Relaxed structures: Ti4NbGa3

Films of Ti4NbGa3 with (101) faces were cut to different thicknesses. Each has the bulk's composition, and bare surfaces. Indices refer to the conventional cell of the ordered crystal (I4/mcm). The in-plane lattice was held at the bulk's, and all atoms relaxed.

Ti4NbGa3 (I4/mcm), spin-polarized, relaxed in PBEsol:
{"group": "I4/mcm", "cell": {"a": 10.113, "c": 4.992}, "sites": [["Ga", "4a", 0, 0, 0.25], ["Ga", "8h", 0.1675, 0.3325, 0.5], ["Nb", "4b", 0, 0.5, 0.25], ["Ti", "16k", 0.0761, 0.2223, 0]]}

The (101) surface of Ti4NbGa3 (I4/mcm), 4.5 Å film, spin-polarized, relaxed in PBEsol:
16
Lattice="7.5737 0 0 -0.8225 7.5289 0 0 0 16.7953" pbc="T T F"
Ti 1.224 2.123 6.889
Ga 3.279 6.181 7.094
Ga -0.309 7.167 7.117
Ti 5.465 0.891 7.222
Ga 6.465 3.28 7.364
Nb 3.583 3.522 7.459
Ti 0.999 4.808 7.643
Ti 2.811 0.494 8.439
Ti 5.585 5.56 8.357
Ti 7.397 1.246 9.153
Nb 4.814 2.532 9.336
Ga 1.931 2.774 9.431
Ti 2.931 5.163 9.574
Ga 0.309 6.415 9.678
Ga 4.294 7.402 9.701
Ti -0.401 3.931 9.906

The (101) surface of Ti4NbGa3 (I4/mcm), 6.7 Å film, spin-polarized, relaxed in PBEsol:
24
Lattice="7.5737 0 0 -0.8225 7.5289 0 0 0 19.0334" pbc="T T F"
Ti 1.108 2.127 6.76
Ga -0.356 7.125 7.09
Ti 5.585 0.787 7.219
Ga 3.404 6.07 7.172
Nb 3.614 3.447 7.394
Ti 1.031 4.799 7.569
Ga 6.484 3.259 7.695
Ti 2.824 0.576 8.055
Ti 5.652 5.583 8.637
Ti 7.316 1.117 9.274
Ga 1.86 2.739 9.284
Nb 4.574 2.618 9.517
Ga 0.45 6.465 9.517
Ga 4.166 7.463 9.749
Ti 2.783 5.181 9.76
Ti -0.17 4.012 10.396
Ti 2.734 0.658 10.978
Ga 5.003 4.587 11.338
Ti 6.304 6.862 11.464
Nb 5.502 1.755 11.639
Ti 2.644 3.424 11.815
Ga 0.558 1.83 11.861
Ga 1.193 5.736 11.943
Ti 3.639 6.649 12.273

The (101) surface of Ti4NbGa3 (I4/mcm), 6.7 Å film, spin-polarized, relaxed in r2SCAN (doubtful):
24
Lattice="7.6422 -0.0009 0 -0.8308 7.5969 0 0 0 19.0334" pbc="T T F"
Ti 1.099 2.13 6.717
Ga 3.393 6.102 7.149
Ga -0.333 7.165 7.091
Ti 5.655 0.773 7.203
Nb 3.704 3.51 7.395
Ti 1.009 4.819 7.578
Ga 6.527 3.284 7.658
Ti 2.856 0.582 8.07
Ti 5.691 5.626 8.601
Ti 7.404 1.144 9.257
Ga 1.893 2.789 9.271
Nb 4.634 2.663 9.517
Ga 0.446 6.516 9.517
Ti 2.823 5.251 9.776
Ga 4.226 7.548 9.763
Ti -0.177 4.036 10.433
Ti 2.759 0.67 10.963
Ga 5.046 4.612 11.376
Ti 6.34 6.89 11.455
Nb 5.577 1.831 11.639
Ti 2.644 3.472 11.831
Ga 0.545 1.804 11.884
Ga 1.175 5.811 11.943
Ti 3.657 6.688 12.317

The (101) surface of Ti4NbGa3 (I4/mcm), 9.0 Å film, spin-polarized, relaxed in PBEsol:
32
Lattice="7.5737 0 0 -0.8225 7.5289 0 0 0 21.2715" pbc="T T F"
Ti 1.111 2.134 6.827
Ga 3.358 6.025 7.058
Ga -0.329 7.13 7.115
Ti 5.565 0.731 7.339
Nb 3.602 3.396 7.327
Ti 1.004 4.776 7.539
Ga 6.441 3.253 7.638
Ti 2.891 0.534 8.156
Ti 5.593 5.612 8.576
Ti 7.387 1.148 9.285
Ga 1.944 2.76 9.319
Nb 4.591 2.644 9.489
Ga 0.429 6.444 9.495
Ti 2.836 5.23 9.68
Ga 4.205 7.489 9.95
Ti -0.199 3.965 10.216
Ti 2.666 0.614 11.055
Ga 5.013 4.619 11.322
Ti 6.383 6.878 11.592
Nb 5.45 1.935 11.782
Ga 1.216 5.664 11.777
Ga 0.524 1.818 11.952
Ti 2.654 3.431 11.986
Ti 3.625 6.496 12.696
Ti -0.424 4.044 13.115
Ga 3.6 1.326 13.633
Ti 0.641 7.331 13.733
Nb 6.439 1.183 13.945
Ti 4.476 3.848 13.933
Ga 1.974 4.977 14.157
Ga 5.86 6.083 14.214
Ti 1.356 2.445 14.444

The (101) surface of Ti4NbGa3 (I4/mcm), 9.0 Å film, spin-polarized, relaxed in r2SCAN (doubtful):
32
Lattice="7.6422 -0.0009 0 -0.8308 7.5969 0 0 0 21.2715" pbc="T T F"
Ti 1.039 2.139 6.8
Ga 3.376 6.051 7.048
Ga -0.344 7.19 7.089
Ti 5.646 0.737 7.304
Nb 3.711 3.456 7.257
Ti 0.99 4.85 7.526
Ga 6.462 3.303 7.6
Ti 2.903 0.535 8.111
Ti 5.626 5.653 8.571
Ti 7.45 1.17 9.299
Ga 1.981 2.791 9.268
Nb 4.627 2.677 9.487
Ga 0.414 6.52 9.492
Ti 2.843 5.284 9.645
Ga 4.23 7.564 9.945
Ti -0.18 3.986 10.217
Ti 2.67 0.633 11.055
Ga 5.071 4.652 11.327
Ti 6.458 6.931 11.627
Nb 5.505 1.942 11.785
Ga 1.245 5.697 11.779
Ga 0.508 1.828 12.003
Ti 2.681 3.449 11.972
Ti 3.675 6.562 12.7
Ti -0.414 4.084 13.161
Ga 3.669 1.316 13.672
Ti 0.668 7.366 13.745
Nb 6.421 1.163 14.015
Ti 4.486 3.882 13.967
Ga 2.003 5.027 14.182
Ga 5.924 6.165 14.223
Ti 1.45 2.48 14.471

The (101) surface of Ti4NbGa3 (I4/mcm), 11.2 Å film, spin-polarized, relaxed in PBEsol:
40
Lattice="7.5737 0 0 -0.8225 7.5289 0 0 0 23.5096" pbc="T T F"
Ti 1.107 2.134 6.801
Ga 3.374 6.056 7.056
Ga -0.351 7.134 7.127
Ti 5.575 0.751 7.334
Nb 3.621 3.431 7.338
Ti 1.026 4.787 7.521
Ga 6.471 3.262 7.666
Ti 2.862 0.552 8.121
Ti 5.59 5.614 8.616
Ti 7.397 1.146 9.322
Ga 1.935 2.781 9.291
Nb 4.589 2.651 9.488
Ga 0.429 6.424 9.485
Ti 2.854 5.236 9.674
Ga 4.195 7.512 9.921
Ti -0.194 3.941 10.289
Ti 2.632 0.643 11.003
Ga 5.025 4.56 11.404
Ti 6.384 6.833 11.573
Nb 5.438 1.928 11.755
Ga 1.221 5.671 11.755
Ti 2.638 3.401 11.936
Ga 0.526 1.803 12.105
Ti 3.644 6.528 12.506
Ti -0.345 4.076 13.221
Ga 3.55 1.299 13.588
Ti 0.612 7.247 13.836
Nb 6.25 1.162 14.022
Ga 2.056 4.965 14.025
Ti 4.448 3.79 14.187
Ga 5.844 6.066 14.218
Ti 1.512 2.479 14.894
Ti 3.528 6.746 15.389
Ga 6.653 3.1 15.843
Ti 0.364 5.381 15.988
Nb 7.13 0.284 16.172
Ti 4.254 1.936 16.176
Ga 2.846 4.267 16.383
Ga 2.192 0.324 16.454
Ti 5.291 5.173 16.708
